Relaxed structures from a DFT study of S on W's site at the 1/2⟨111⟩ screw dislocation in W (Im-3m)

They can include metastable forms and reference structures, such as a clean host or a free molecule. Learned potentials proposed many of the starting structures, and made any amorphous part.

The defect in the dipole's cell (SW692), relaxed in PBEsol with the first 498 atoms held:
693
Lattice="27.0911 -24.573 1.3645 27.0911 24.573 -1.3645 0 0 8.1959" pbc="T T T"
W 27.739 21.22 -1.048
W 14.846 12.286 -0.56
W 38.057 12.286 -0.622
W 18.725 10.058 -0.394
W 34.188 10.056 -0.444
W 18.725 14.513 -0.394
W 34.188 14.516 -0.444
W 18.73 5.598 -0.292
W 22.596 7.825 -0.271
W 30.321 7.82 -0.297
W 26.46 10.053 -0.285
W 22.595 12.285 -0.315
W 30.324 12.285 -0.341
W 26.46 14.517 -0.285
W 22.596 16.746 -0.27
W 30.321 16.75 -0.297
W 30.312 3.35 -0.165
W 26.457 5.587 -0.202
W 26.457 18.983 -0.201
W 30.312 21.222 -0.164
W 18.73 1.13 -0.056
W 9.648 3.382 -0.082
W 22.593 3.359 -0.137
W 44.512 5.593 -0.102
W 26.448 23.455 -0.047
W 40.648 3.377 0.072
W 9.663 7.834 0.073
W 14.889 -1.138 0.218
W 38.027 -1.144 0.23
W 40.638 7.83 0.151
W 47.11 -3.366 0.29
W 13.558 5.616 0.33
W 13.552 10.061 0.293
W 4.501 -1.111 0.377
W 43.255 -1.134 0.372
W 50.966 -1.122 0.412
W 36.764 5.599 0.416
W 36.767 10.057 0.356
W 36.767 14.515 0.355
W 14.84 -5.6 0.491
W 8.349 1.134 0.536
W 47.103 1.11 0.531
W 17.436 7.83 0.506
W 32.897 7.823 0.546
W 17.432 12.285 0.46
W 32.9 12.285 0.502
W 32.897 16.749 0.546
W 38.052 -10.062 0.614
W 38.046 -5.617 0.577
W 4.494 3.365 0.618
W 21.306 10.056 0.584
W 29.036 10.053 0.603
W 25.172 12.285 0.616
W 21.306 14.514 0.584
W 29.035 14.518 0.603
W 13.577 1.143 0.677
W 36.715 1.137 0.689
W 17.444 3.369 0.681
W 32.885 3.353 0.693
W 21.307 5.595 0.679
W 29.031 5.586 0.688
W 25.172 7.822 0.658
W 25.172 16.748 0.659
W 21.307 18.976 0.68
W 29.031 18.985 0.689
W 10.966 -7.831 0.756
W 41.941 -7.835 0.835
W 10.956 -3.378 0.835
W 25.167 3.355 0.781
W 43.236 3.365 0.773
W 25.166 21.217 0.783
W 21.302 1.125 0.865
W 29.02 1.113 0.852
W 8.365 5.604 0.854
W 43.219 7.826 0.924
W 7.092 -5.594 1.009
W 41.956 -3.383 0.989
W 17.446 -1.116 1.026
W 32.874 -1.131 0.963
W 45.821 -5.601 1.074
W 39.346 1.143 1.141
W 12.257 3.415 1.137
W 39.347 5.603 1.138
W 12.257 7.837 1.137
W 39.348 10.059 1.138
W 32.874 -18.973 1.198
W 49.684 -3.36 1.23
W 7.067 -1.116 1.246
W 36.739 -3.383 1.285
W 45.821 -1.131 1.311
W 16.141 10.059 1.327
W 35.477 12.286 1.317
W 16.141 14.512 1.328
W 36.754 -7.834 1.438
W 13.556 -3.378 1.437
W 3.211 1.126 1.408
W 49.675 1.114 1.422
W 16.149 5.603 1.419
W 35.477 7.826 1.351
W 35.476 16.746 1.351
W 13.547 -12.287 1.528
W 36.758 -12.287 1.467
W 13.547 -7.831 1.515
W 35.459 3.365 1.501
W 20.017 7.828 1.501
W 23.884 10.054 1.53
W 31.611 10.053 1.461
W 20.015 12.285 1.454
W 27.748 12.285 1.518
W 23.884 14.516 1.531
W 31.611 14.518 1.461
W 20.017 16.743 1.502
W 10.935 1.141 1.594
W 41.98 1.137 1.584
W 7.069 3.37 1.591
W 45.81 3.354 1.582
W 23.882 5.591 1.617
W 31.605 5.588 1.551
W 27.747 7.82 1.56
W 27.747 16.75 1.561
W 23.882 18.98 1.618
W 31.605 18.983 1.552
W 40.643 -10.062 1.658
W 40.648 -5.617 1.696
W 16.163 1.133 1.737
W 31.592 1.111 1.744
W 20.019 3.365 1.655
W 27.739 3.351 1.683
W 27.739 21.22 1.684
W 9.673 -5.6 1.781
W 27.728 -23.452 1.859
W 44.527 -7.831 1.871
W 35.441 -1.134 1.903
W 10.956 5.617 1.943
W 41.931 5.599 1.859
W 41.928 10.058 1.919
W 23.865 -21.221 1.955
W 44.535 -3.37 2.048
W 40.669 -1.142 2.046
W 5.793 -3.355 2.058
W 16.145 -3.365 2.138
W 9.624 -1.138 2.056
W 38.057 7.83 2.124
W 38.057 12.286 2.11
W 1.929 -1.114 2.218
W 48.393 -1.127 2.232
W 38.048 3.378 2.202
W 14.85 7.834 2.201
W 14.846 12.286 2.172
W 35.463 -14.513 2.311
W 5.783 1.13 2.329
W 52.247 1.117 2.321
W 18.725 10.058 2.338
W 34.188 10.056 2.288
W 18.725 14.513 2.338
W 34.188 14.516 2.288
W 44.537 1.116 2.394
W 14.865 3.382 2.354
W 48.383 3.351 2.439
W 18.73 5.598 2.44
W 34.182 5.592 2.377
W 30.321 7.82 2.435
W 26.46 10.053 2.447
W 22.595 12.285 2.417
W 30.324 12.285 2.391
W 26.46 14.517 2.447
W 30.321 16.75 2.435
W 39.348 -12.287 2.501
W 12.256 -10.059 2.502
W 39.347 -7.838 2.502
W 12.257 -5.603 2.502
W 39.347 -3.416 2.502
W 12.258 -1.144 2.499
W 26.457 5.587 2.53
W 22.596 7.825 2.461
W 22.596 16.746 2.462
W 26.457 18.983 2.531
W 34.158 1.115 2.613
W 9.648 3.382 2.65
W 22.593 3.359 2.595
W 30.312 3.35 2.567
W 44.512 5.593 2.63
W 30.312 21.222 2.568
W 18.73 1.13 2.676
W 26.448 23.455 2.685
W 43.239 -5.604 2.786
W 40.648 3.377 2.804
W 9.663 7.834 2.805
W 26.437 -21.217 2.856
W 8.368 -3.366 2.867
W 40.638 7.83 2.883
W 47.11 -3.366 3.022
W 14.889 -1.138 2.95
W 38.027 -1.144 2.962
W 13.552 10.061 3.025
W 34.168 -16.743 3.132
W 4.501 -1.111 3.109
W 43.255 -1.134 3.104
W 50.966 -1.122 3.144
W 13.558 5.616 3.062
W 36.764 5.599 3.148
W 36.767 10.057 3.088
W 36.767 14.515 3.087
W 14.84 -5.6 3.223
W 17.436 7.83 3.238
W 17.432 12.285 3.192
W 32.9 12.285 3.234
W 38.052 -14.512 3.345
W 38.052 -10.062 3.346
W 38.046 -5.617 3.309
W 8.349 1.134 3.268
W 47.103 1.11 3.263
W 32.897 7.823 3.278
W 21.306 10.056 3.316
W 29.036 10.053 3.335
W 25.172 12.285 3.348
W 21.306 14.514 3.316
W 29.035 14.518 3.335
W 32.897 16.749 3.278
W 13.577 1.143 3.409
W 36.715 1.138 3.421
W 4.494 3.365 3.35
W 17.444 3.369 3.413
W 32.885 3.353 3.425
W 21.307 5.595 3.411
W 29.031 5.586 3.42
W 25.172 7.822 3.39
W 25.172 16.748 3.391
W 21.307 18.976 3.412
W 29.031 18.985 3.421
W 10.966 -7.831 3.488
W 25.167 3.355 3.513
W 43.236 3.365 3.505
W 25.166 21.217 3.515
W 41.941 -7.835 3.567
W 10.956 -3.378 3.567
W 21.302 1.125 3.597
W 29.02 1.113 3.584
W 8.365 5.604 3.586
W 7.092 -5.594 3.741
W 41.956 -3.383 3.721
W 32.874 -1.131 3.695
W 43.219 7.826 3.656
W 29.011 -21.213 3.774
W 45.821 -5.601 3.806
W 17.446 -1.116 3.758
W 32.874 -18.973 3.93
W 39.346 1.143 3.873
W 12.257 3.415 3.869
W 39.347 5.603 3.87
W 12.257 7.837 3.869
W 39.348 10.059 3.87
W 36.739 -3.383 4.017
W 49.684 -3.36 3.962
W 7.067 -1.116 3.978
W 45.821 -1.131 4.042
W 35.477 12.286 4.049
W 3.211 1.126 4.14
W 35.477 7.826 4.083
W 16.141 10.059 4.059
W 16.141 14.512 4.06
W 35.476 16.746 4.083
W 36.758 -12.287 4.199
W 13.547 -7.831 4.247
W 36.754 -7.834 4.17
W 13.556 -3.378 4.169
W 49.675 1.114 4.154
W 35.459 3.365 4.233
W 16.149 5.603 4.151
W 20.017 7.828 4.233
W 31.611 10.053 4.193
W 20.015 12.285 4.186
W 31.611 14.518 4.193
W 20.017 16.743 4.234
W 13.547 -12.287 4.26
W 10.935 1.141 4.326
W 41.98 1.137 4.316
W 7.069 3.37 4.323
W 45.811 3.354 4.314
W 23.882 5.591 4.349
W 31.605 5.588 4.283
W 27.747 7.82 4.292
W 23.884 10.054 4.262
W 27.748 12.285 4.25
W 23.884 14.516 4.263
W 27.747 16.75 4.293
W 31.605 18.983 4.283
W 40.643 -10.062 4.39
W 40.648 -5.617 4.428
W 20.019 3.365 4.387
W 27.739 3.351 4.415
W 23.882 18.98 4.35
W 27.739 21.22 4.416
W 9.673 -5.6 4.513
W 16.163 1.133 4.469
W 31.592 1.111 4.475
W 27.728 -23.452 4.591
W 44.527 -7.831 4.603
W 35.441 -1.134 4.635
W 41.931 5.599 4.591
W 23.865 -21.221 4.687
W 10.956 5.617 4.675
W 41.928 10.058 4.651
W 5.793 -3.355 4.79
W 44.535 -3.37 4.78
W 9.624 -1.138 4.788
W 40.669 -1.142 4.778
W 38.057 12.286 4.842
W 16.145 -3.365 4.87
W 38.048 3.378 4.934
W 14.85 7.834 4.933
W 38.057 7.83 4.856
W 14.846 12.286 4.904
W 35.463 -14.513 5.043
W 1.929 -1.114 4.95
W 48.393 -1.127 4.964
W 34.188 10.056 5.02
W 34.188 14.516 5.02
W 5.783 1.13 5.061
W 44.537 1.116 5.126
W 52.247 1.117 5.053
W 14.865 3.382 5.086
W 34.182 5.592 5.109
W 18.725 10.058 5.07
W 22.595 12.285 5.149
W 30.324 12.285 5.123
W 18.725 14.513 5.07
W 39.348 -12.287 5.233
W 12.256 -10.059 5.234
W 39.347 -7.838 5.234
W 12.257 -5.603 5.234
W 39.347 -3.416 5.234
W 12.258 -1.144 5.231
W 48.383 3.351 5.171
W 18.73 5.598 5.172
W 22.596 7.825 5.193
W 30.321 7.82 5.167
W 26.46 10.053 5.179
W 26.46 14.517 5.179
W 22.596 16.746 5.194
W 30.321 16.75 5.167
W 34.158 1.115 5.345
W 22.593 3.359 5.327
W 30.312 3.35 5.299
W 26.457 5.587 5.262
W 26.457 18.983 5.263
W 30.312 21.222 5.3
W 18.73 1.13 5.408
W 9.648 3.382 5.382
W 44.512 5.593 5.362
W 26.448 23.455 5.417
W 43.239 -5.604 5.518
W 40.648 3.377 5.536
W 9.663 7.834 5.537
W 26.437 -21.217 5.588
W 8.368 -3.366 5.599
W 40.638 7.83 5.615
W 14.889 -1.138 5.682
W 38.027 -1.144 5.694
W 47.11 -3.366 5.754
W 4.501 -1.111 5.841
W 43.255 -1.134 5.836
W 13.558 5.616 5.794
W 13.552 10.061 5.757
W 36.767 10.057 5.819
W 36.767 14.515 5.819
W 34.168 -16.743 5.864
W 50.966 -1.122 5.876
W 36.764 5.599 5.88
W 17.432 12.285 5.924
W 14.84 -5.6 5.955
W 38.046 -5.617 6.041
W 8.349 1.134 6
W 47.103 1.11 5.995
W 17.436 7.83 5.97
W 32.897 7.823 6.01
W 21.306 10.056 6.048
W 32.9 12.285 5.966
W 21.306 14.514 6.048
W 32.897 16.749 6.01
W 38.052 -14.512 6.077
W 38.052 -10.062 6.078
W 13.577 1.143 6.141
W 4.494 3.365 6.082
W 17.444 3.369 6.145
W 21.307 5.595 6.143
W 25.172 7.822 6.122
W 29.036 10.053 6.067
W 25.172 12.285 6.08
W 29.035 14.518 6.067
W 25.172 16.748 6.123
W 21.307 18.976 6.144
W 10.966 -7.831 6.22
W 36.715 1.138 6.153
W 25.167 3.355 6.245
W 32.885 3.353 6.157
W 43.236 3.365 6.237
W 29.031 5.586 6.152
W 29.031 18.985 6.153
W 25.166 21.217 6.247
W 41.941 -7.835 6.299
W 10.956 -3.378 6.299
W 21.302 1.125 6.329
W 29.02 1.113 6.316
W 8.365 5.604 6.318
W 32.874 -1.131 6.427
W 43.219 7.826 6.388
W 29.011 -21.213 6.506
W 7.092 -5.594 6.473
W 45.821 -5.601 6.538
W 41.956 -3.383 6.453
W 17.446 -1.116 6.49
W 39.346 1.143 6.604
W 12.257 3.415 6.601
W 39.347 5.603 6.602
W 12.257 7.837 6.601
W 39.348 10.059 6.602
W 32.874 -18.973 6.662
W 36.739 -3.383 6.749
W 49.684 -3.36 6.693
W 7.067 -1.116 6.71
W 45.821 -1.131 6.774
W 35.477 7.826 6.815
W 16.141 10.059 6.791
W 35.477 12.286 6.781
W 16.141 14.512 6.792
W 35.476 16.746 6.815
W 36.758 -12.287 6.931
W 36.754 -7.834 6.902
W 13.556 -3.378 6.901
W 3.211 1.126 6.872
W 49.675 1.114 6.886
W 16.149 5.603 6.883
W 31.611 10.053 6.925
W 20.015 12.285 6.918
W 31.611 14.518 6.926
W 13.547 -12.287 6.992
W 13.547 -7.831 6.979
W 41.98 1.137 7.048
W 35.459 3.365 6.965
W 45.81 3.354 7.046
W 31.605 5.588 7.015
W 20.017 7.828 6.965
W 27.747 7.82 7.024
W 23.884 10.054 6.994
W 27.748 12.285 6.982
W 23.884 14.516 6.995
W 20.017 16.743 6.966
W 27.747 16.75 7.025
W 31.605 18.983 7.016
W 40.643 -10.062 7.122
W 10.935 1.141 7.058
W 7.069 3.37 7.055
W 20.019 3.365 7.119
W 27.739 3.351 7.147
W 23.882 5.591 7.081
W 23.882 18.98 7.082
W 9.673 -5.6 7.245
W 40.648 -5.617 7.16
W 16.163 1.133 7.201
W 31.592 1.111 7.208
W 27.728 -23.452 7.323
W 44.527 -7.831 7.335
W 41.931 5.599 7.323
W 23.865 -21.221 7.419
W 35.441 -1.134 7.367
W 10.956 5.617 7.407
W 41.928 10.058 7.383
W 5.793 -3.355 7.522
W 44.535 -3.37 7.512
W 9.624 -1.138 7.52
W 40.669 -1.142 7.51
W 16.145 -3.365 7.602
W 38.057 7.83 7.588
W 1.929 -1.114 7.682
W 48.393 -1.127 7.696
W 38.048 3.378 7.666
W 14.85 7.834 7.665
W 35.463 -14.513 7.775
W 5.783 1.13 7.793
W 52.247 1.117 7.785
W 14.865 3.382 7.819
W 34.182 5.592 7.841
W 44.537 1.116 7.858
W 48.383 3.351 7.903
W 39.348 -12.287 7.966
W 12.256 -10.059 7.966
W 39.347 -7.838 7.966
W 12.257 -5.603 7.966
W 39.347 -3.416 7.966
W 12.258 -1.144 7.963
W 34.158 1.115 8.077
W 43.239 -5.604 8.25
W 26.437 -21.217 8.32
W 8.368 -3.366 8.331
W 34.168 -16.743 8.596
W 38.052 -14.512 8.809
W 29.011 -21.213 9.238
W 26.447 1.116 -0.048
W 18.72 -3.354 0.215
W 34.16 -3.37 0.226
W 47.09 5.589 0.723
W 29.009 -3.362 1.042
W 25.157 -1.12 0.954
W 25.147 -18.982 1.109
W 25.145 -5.597 1.104
W 21.293 -3.354 1.073
W 21.285 -16.747 1.208
W 29.006 -16.743 1.175
W 25.143 -14.506 1.194
W 21.289 -12.281 1.249
W 28.998 -12.282 1.221
W 21.293 -7.829 1.201
W 29.002 -7.832 1.174
W 32.872 -5.6 1.198
W 32.877 -14.514 1.301
W 17.42 -10.057 1.347
W 32.876 -10.059 1.302
W 17.423 -5.594 1.262
W 17.418 -14.516 1.351
S 25.32 -9.771 1.372
W 23.875 1.12 1.778
W 20.012 -1.112 1.896
W 27.729 -1.122 1.86
W 27.721 -18.98 2.021
W 27.723 -5.59 2.016
W 23.866 -3.355 1.953
W 31.584 -3.366 1.983
W 23.858 -16.746 2.078
W 31.586 -16.744 2.137
W 27.723 -14.524 2.114
W 23.859 -12.281 2.132
W 27.689 -10.055 2.097
W 23.876 -7.85 2.065
W 31.584 -7.829 2.137
W 20.001 -5.593 2.085
W 19.997 -14.514 2.177
W 31.585 -12.287 2.183
W 19.985 -10.055 2.185
W 35.454 -5.604 2.22
W 16.127 -12.286 2.321
W 35.464 -10.061 2.312
W 16.128 -7.827 2.288
W 26.447 1.117 2.683
W 22.584 -1.115 2.786
W 30.302 -1.127 2.773
W 22.576 -5.595 2.945
W 18.72 -3.355 2.946
W 26.437 -3.357 2.856
W 22.573 -18.985 2.951
W 30.296 -18.975 2.96
W 26.432 -16.749 2.982
W 22.578 -14.502 3.032
W 26.433 -12.325 3.04
W 26.452 -7.79 3.014
W 30.296 -5.597 2.959
W 34.16 -3.37 2.958
W 18.707 -16.749 3.093
W 30.297 -14.516 3.055
W 18.703 -12.286 3.139
W 22.533 -10.071 3.053
W 30.292 -10.059 3.051
W 18.706 -7.824 3.093
W 34.167 -7.831 3.133
W 34.171 -12.286 3.179
W 14.839 -10.058 3.284
W 47.091 5.591 3.455
W 25.156 -1.119 3.686
W 25.146 -18.982 3.841
W 25.143 -5.585 3.838
W 21.292 -3.352 3.802
W 29.01 -3.362 3.775
W 21.283 -16.75 3.937
W 29.008 -16.747 3.91
W 25.144 -14.526 3.932
W 25.141 -10.058 3.916
W 21.282 -7.819 3.933
W 29.013 -7.827 3.909
W 32.873 -5.6 3.931
W 32.877 -14.513 4.034
W 21.272 -12.289 3.988
W 29.011 -12.285 3.953
W 32.878 -10.059 4.032
W 17.423 -5.593 3.995
W 17.418 -14.516 4.084
W 17.417 -10.057 4.083
W 23.876 1.12 4.51
W 20.012 -1.112 4.627
W 27.729 -1.122 4.591
W 23.864 -3.356 4.685
W 31.585 -3.365 4.714
W 27.721 -18.981 4.753
W 23.854 -16.748 4.81
W 27.716 -14.511 4.844
W 23.857 -12.283 4.848
W 27.719 -10.059 4.824
W 23.854 -7.824 4.793
W 20.001 -5.588 4.816
W 27.719 -5.596 4.752
W 31.587 -16.744 4.869
W 19.997 -14.519 4.909
W 31.588 -12.284 4.914
W 20 -10.055 4.914
W 31.583 -7.832 4.869
W 35.463 -10.06 5.044
W 16.128 -7.826 5.02
W 35.455 -5.604 4.952
W 16.127 -12.287 5.054
W 26.448 1.117 5.416
W 22.584 -1.114 5.519
W 30.302 -1.127 5.505
W 26.438 -3.36 5.589
W 22.574 -18.986 5.683
W 30.296 -18.975 5.693
W 26.434 -16.745 5.717
W 26.429 -7.829 5.722
W 22.575 -5.59 5.679
W 30.293 -5.597 5.691
W 18.719 -3.354 5.679
W 34.16 -3.37 5.69
W 18.707 -16.749 5.826
W 22.573 -14.511 5.771
W 30.292 -14.516 5.788
W 26.425 -12.28 5.768
W 22.576 -10.056 5.78
W 30.294 -10.057 5.786
W 18.709 -7.828 5.826
W 18.706 -12.283 5.874
W 34.172 -12.286 5.911
W 34.168 -7.831 5.866
W 14.839 -10.058 6.016
W 47.091 5.591 6.188
W 25.157 -1.119 6.418
W 21.293 -3.354 6.535
W 29.01 -3.36 6.507
W 25.147 -18.982 6.573
W 29.008 -16.746 6.642
W 29.006 -7.824 6.64
W 25.15 -5.588 6.57
W 21.284 -16.749 6.669
W 25.14 -14.517 6.657
W 21.281 -12.289 6.713
W 29.016 -12.289 6.681
W 25.148 -10.045 6.658
W 21.275 -7.815 6.661
W 17.422 -5.594 6.726
W 32.873 -5.6 6.662
W 17.417 -14.515 6.815
W 32.878 -14.514 6.765
W 17.418 -10.057 6.815
W 32.876 -10.059 6.765
W 23.876 1.12 7.242
W 27.728 -1.123 7.324
W 23.864 -3.352 7.418
W 31.584 -3.366 7.447
W 20.012 -1.112 7.36
W 27.721 -18.98 7.486
W 23.857 -16.751 7.544
W 27.741 -10.071 7.535
W 23.831 -7.807 7.502
W 27.719 -5.595 7.483
W 31.586 -16.743 7.602
W 19.994 -14.519 7.642
W 27.708 -14.499 7.58
W 23.856 -12.283 7.588
W 31.589 -12.287 7.649
W 20.016 -10.054 7.648
W 31.587 -7.83 7.601
W 19.998 -5.588 7.55
W 35.455 -5.604 7.684
W 16.128 -12.287 7.786
W 35.463 -10.061 7.776
W 16.128 -7.827 7.752
W 30.303 -1.125 8.237
W 26.436 -3.358 8.321
W 22.584 -1.115 8.25
W 22.573 -18.985 8.415
W 30.297 -18.976 8.424
W 26.43 -16.743 8.447
W 26.42 -7.844 8.449
W 22.572 -5.587 8.414
W 30.295 -5.598 8.423
W 22.569 -14.519 8.498
W 30.294 -14.513 8.519
W 26.432 -12.274 8.494
W 30.297 -10.058 8.521
W 22.579 -10.046 8.507
W 18.708 -16.749 8.558
W 18.711 -12.285 8.603
W 34.171 -12.286 8.644
W 18.711 -7.826 8.557
W 34.167 -7.831 8.597
W 14.837 -10.058 8.748
